Relaxed surfaces of K2S6Pt3Hf (R-3m)

Miller indices refer to the conventional cell with roughly a = 7.2 Å, c = 19.2 Å. A slab's termination, or an adsorbate's site, needn't be the most stable one. Unless it was free, the lattice is the bulk crystal's, which may come from another functional.

A (0001) slab (2 Hf, 4 K, 6 Pt and 12 S atoms), relaxed in r2SCAN+rVV10 with the first 8 atoms held:
24
Lattice="6.8682 0 0 -3.4341 5.948 0 0 0 27.5354" pbc="T T F"
S 0 1.851 11.858
S -1.831 5.023 11.858
S 1.831 5.023 11.858
K 3.434 1.983 13.161
K 0 3.965 14.374
S 1.603 0.925 15.677
S 5.265 0.925 15.677
S 3.434 4.097 15.677
K 0 0 7.931
S 3.434 0.131 9.081
S 1.831 2.908 9.081
S 5.038 2.908 9.081
Pt 1.729 0.998 10.479
Pt 5.14 0.998 10.479
Hf 0 3.965 10.456
Pt 3.434 3.952 10.479
Pt 0 1.996 17.057
Hf 3.434 1.983 17.08
Pt -1.706 4.95 17.057
Pt 1.706 4.95 17.057
S -1.604 3.04 18.454
S 1.604 3.04 18.454
S 0 5.817 18.454
K 0 0 19.604
